Relaxed crystal structures

Ni2Pt (I4/mmm), relaxed in r2SCAN:
{"group": "I4/mmm", "cell": {"a": 2.669, "c": 10.359}, "sites": [["Pt", "2a", 0, 0, 0], ["Ni", "4e", 0, 0, 0.3241]]}
